Relaxed structures: P63/mmc Zr(0001) on P63/mcm Y5Ge3(0001)

7 cells of Zr(0001) on 1 of Y5Ge3(0001), with [1-540] along [11-20]; the film is strained by −1.0% and −1.0% in the plane and +0.7% along its normal. The learned potential PET-MAD placed the film on the substrate, for up to three pairs of terminations. DFT then relaxed up to 6 Å on each side of the interface, with the rest of the substrate held and the rest of the film rigid, and the same atoms of each slab alone.

The interface (Ge12Y20Zr35), relaxed in r2SCAN+rVV10:
67
Lattice="8.4734 0 0 -4.2367 7.3382 0 0 0 38.4" pbc="T T F"
Y 4.236 2.448 7.306
Y -0.004 4.887 7.306
Ge 6.75 2.98 8.678
Ge 2.515 4.354 8.673
Ge -0.791 7.335 8.668
Y 6.417 0 9.008
Y 1.03 1.784 9.011
Y -3.207 5.556 9.015
Y 4.238 2.44 10.472
Y 0.001 4.893 10.472
Ge 5.138 0 12.076
Ge 1.672 2.89 12.073
Ge -2.566 4.448 12.077
Y 2.053 0 12.2
Y -1.026 1.778 12.199
Y 3.208 5.559 12.199
Y 4.237 2.446 13.72
Y 0 4.892 13.72
Y 1.044 1.824 15.245
Ge -1.655 2.892 15.321
Ge 2.564 4.468 15.318
Y -3.185 5.53 15.271
Ge -0.899 7.325 15.313
Y 2.15 7.33 15.251
Y 4.239 2.436 16.894
Y 0.006 4.898 17.158
Y 2.054 0.015 18.24
Y 7.449 1.75 18.229
Y 3.23 5.551 18.243
Ge 5.896 4.395 18.629
Ge 5.097 0.041 18.651
Ge 1.713 2.909 18.653
Zr 4.237 2.441 20.303
Zr -1.155 3.431 20.945
Zr 1.26 1.321 21.041
Zr 1.868 4.609 20.976
Zr 4.771 5.598 21.04
Zr -0.676 6.631 20.987
Zr 6.723 0.414 21.052
Zr 5.44 3.745 23.326
Zr 4.792 0.762 23.365
Zr 2.54 2.82 23.354
Zr 0.011 4.881 23.443
Zr -0.535 1.787 23.559
Zr 2.986 5.97 23.573
Zr -2.426 6.941 23.573
Zr 6.68 0.351 26.089
Zr 1.233 1.4 26.089
Zr 4.259 2.448 26.089
Zr -1.188 3.496 26.089
Zr 1.838 4.545 26.089
Zr 4.864 5.593 26.089
Zr -0.583 6.641 26.089
Zr 4.862 0.7 28.706
Zr -0.585 1.749 28.706
Zr 2.441 2.797 28.706
Zr 5.467 3.845 28.706
Zr 0.02 4.894 28.706
Zr 3.046 5.942 28.706
Zr -2.401 6.99 28.706
Zr 6.674 0.345 31.148
Zr 1.227 1.393 31.148
Zr 4.253 2.442 31.148
Zr -1.194 3.49 31.148
Zr 1.832 4.538 31.148
Zr 4.859 5.587 31.148
Zr -0.589 6.635 31.148

The strained slab of P63/mmc Zr(0001) alone (Zr35), relaxed in r2SCAN+rVV10:
35
Lattice="8.4734 0 0 -4.2367 7.3382 0 0 0 24" pbc="T T F"
Zr 6.605 0.335 6.925
Zr 1.157 1.38 6.923
Zr 4.186 2.428 6.92
Zr -1.259 3.477 6.924
Zr 1.763 4.526 6.922
Zr 4.79 5.572 6.924
Zr -0.654 6.622 6.923
Zr 2.456 2.81 9.348
Zr 5.481 3.857 9.349
Zr 0.036 4.907 9.348
Zr 3.06 5.955 9.35
Zr -2.387 7.002 9.347
Zr 4.876 0.715 9.35
Zr -0.57 1.761 9.351
Zr 6.686 0.342 12.002
Zr 1.238 1.39 12.002
Zr 4.265 2.438 12.002
Zr -1.183 3.487 12.002
Zr 1.844 4.535 12.002
Zr 4.87 5.583 12.002
Zr -0.577 6.632 12.002
Zr 4.868 0.691 14.618
Zr -0.579 1.739 14.618
Zr 2.447 2.788 14.618
Zr 5.473 3.836 14.618
Zr 0.026 4.884 14.618
Zr 3.052 5.932 14.618
Zr -2.395 6.981 14.618
Zr 6.68 0.335 17.061
Zr 1.233 1.384 17.061
Zr 4.259 2.432 17.061
Zr -1.188 3.48 17.061
Zr 1.838 4.529 17.061
Zr 4.865 5.577 17.061
Zr -0.583 6.625 17.061

The interface (Ge12Y20Zr35), relaxed in r2SCAN+rVV10:
67
Lattice="8.4734 0 0 -4.2367 7.3382 0 0 0 38.4" pbc="T T F"
Y 4.237 2.448 7.081
Ge 3.337 0.127 8.544
Ge 6.695 2.821 8.547
Ge 2.681 4.383 8.547
Y 0.992 1.869 8.698
Y -3.112 5.542 8.697
Y 2.125 7.264 8.692
Y -0.001 4.894 9.933
Y 4.236 2.442 10.211
Ge 1.64 2.892 11.703
Ge -2.548 4.474 11.701
Ge 0.914 7.309 11.704
Y -1.029 1.789 11.765
Y 3.2 5.551 11.763
Y -2.173 7.334 11.764
Y 4.237 2.446 13.313
Y 0 4.892 13.313
Y 6.407 0.007 14.88
Y 1.019 1.799 14.861
Ge 6.793 2.893 14.943
Ge 2.559 4.462 14.924
Y 5.26 5.548 14.943
Ge -0.908 7.337 14.926
Y 4.18 2.435 16.533
Y 0.023 4.93 16.535
Y -1.042 1.813 18.043
Y 2.076 0.031 18.054
Ge 5.855 4.433 18.061
Y 3.157 5.554 18.095
Ge 5.052 0.083 18.414
Ge 1.719 2.953 18.44
Zr 4.348 2.612 19.707
Y -0.257 4.867 19.719
Zr 1.005 1.432 20.911
Zr 5.126 5.563 20.932
Zr 2.517 7.299 20.871
Zr 2.326 4.303 21.267
Zr 3.697 0.148 21.367
Zr 6.716 2.797 21.589
Zr 0.098 4.875 23.377
Zr 2.667 2.527 23.561
Zr 5.422 3.874 23.71
Zr 3.268 5.931 23.706
Zr -2.294 6.978 23.656
Zr 5.163 0.721 23.766
Zr -0.404 1.693 23.808
Zr 6.868 0.308 26.272
Zr 1.421 1.357 26.272
Zr 4.447 2.405 26.272
Zr -1 3.453 26.272
Zr 2.026 4.502 26.272
Zr 5.052 5.55 26.272
Zr -0.395 6.598 26.272
Zr 5.05 0.657 28.888
Zr -0.397 1.706 28.888
Zr 2.629 2.754 28.888
Zr 5.655 3.802 28.888
Zr 0.208 4.851 28.888
Zr 3.234 5.899 28.888
Zr -2.213 6.947 28.888
Zr 6.862 0.302 31.331
Zr 1.415 1.35 31.331
Zr 4.441 2.399 31.331
Zr -1.006 3.447 31.331
Zr 2.02 4.495 31.331
Zr 5.047 5.543 31.331
Zr -0.4 6.592 31.331

The interface (Ge12Y20Zr35), relaxed in r2SCAN+rVV10:
67
Lattice="8.4734 0 0 -4.2367 7.3382 0 0 0 38.4" pbc="T T F"
Y 5.385 5.347 7.549
Y 1.148 1.993 7.551
Y 1.937 7.337 7.554
Ge 3.178 0 7.677
Ge 6.881 2.754 7.681
Ge 2.644 4.581 7.679
Y 4.235 2.445 8.937
Y -0.002 4.892 8.936
Y 2.085 0 10.639
Ge 5.152 0 10.623
Y -1.04 1.806 10.641
Ge 1.665 2.878 10.62
Ge -2.573 4.461 10.622
Y 3.194 5.534 10.639
Y 4.237 2.446 12.23
Y 0 4.892 12.23
Y 6.425 0.006 13.818
Y 1.031 1.786 13.821
Ge 2.572 4.45 13.837
Ge -0.893 7.331 13.836
Ge 6.799 2.894 13.866
Y -3.206 5.557 13.862
Y 0.047 4.917 15.439
Y 4.196 2.426 15.45
Y 7.425 1.772 16.989
Ge -2.547 4.475 16.978
Y 2.062 0.031 17.068
Y 3.218 5.542 17.061
Ge 1.642 2.91 17.181
Ge 0.894 7.315 17.168
Y 4.313 2.509 18.536
Y -0.109 4.871 18.644
Zr 0.709 1.668 20.119
Zr 2.377 7.127 20.101
Zr -3.158 5.838 20.163
Zr 2.844 3.981 20.748
Zr 3.532 0.515 20.754
Zr 6.192 2.767 20.844
Zr -0.009 4.883 21.413
Zr -0.002 0.024 22.889
Zr 2.373 2.209 23.138
Zr 4.927 4.211 23.13
Zr 5.383 0.952 23.171
Zr -0.632 2.982 23.401
Zr 2.014 5.327 23.364
Zr -1.38 6.406 23.366
Zr 3.61 0.689 25.848
Zr 0.584 1.738 25.848
Zr 6.031 2.786 25.848
Zr 3.005 3.834 25.848
Zr -0.022 4.882 25.848
Zr -3.048 5.931 25.848
Zr 2.399 6.979 25.848
Zr 5.424 1.037 28.464
Zr 2.398 2.086 28.464
Zr -0.628 3.134 28.464
Zr 4.819 4.182 28.464
Zr 1.793 5.23 28.464
Zr -1.233 6.279 28.464
Zr 4.214 7.327 28.464
Zr 3.602 0.688 30.907
Zr 0.576 1.736 30.907
Zr 6.023 2.784 30.907
Zr 2.996 3.833 30.907
Zr -0.03 4.881 30.907
Zr -3.056 5.929 30.907
Zr 2.391 6.978 30.907
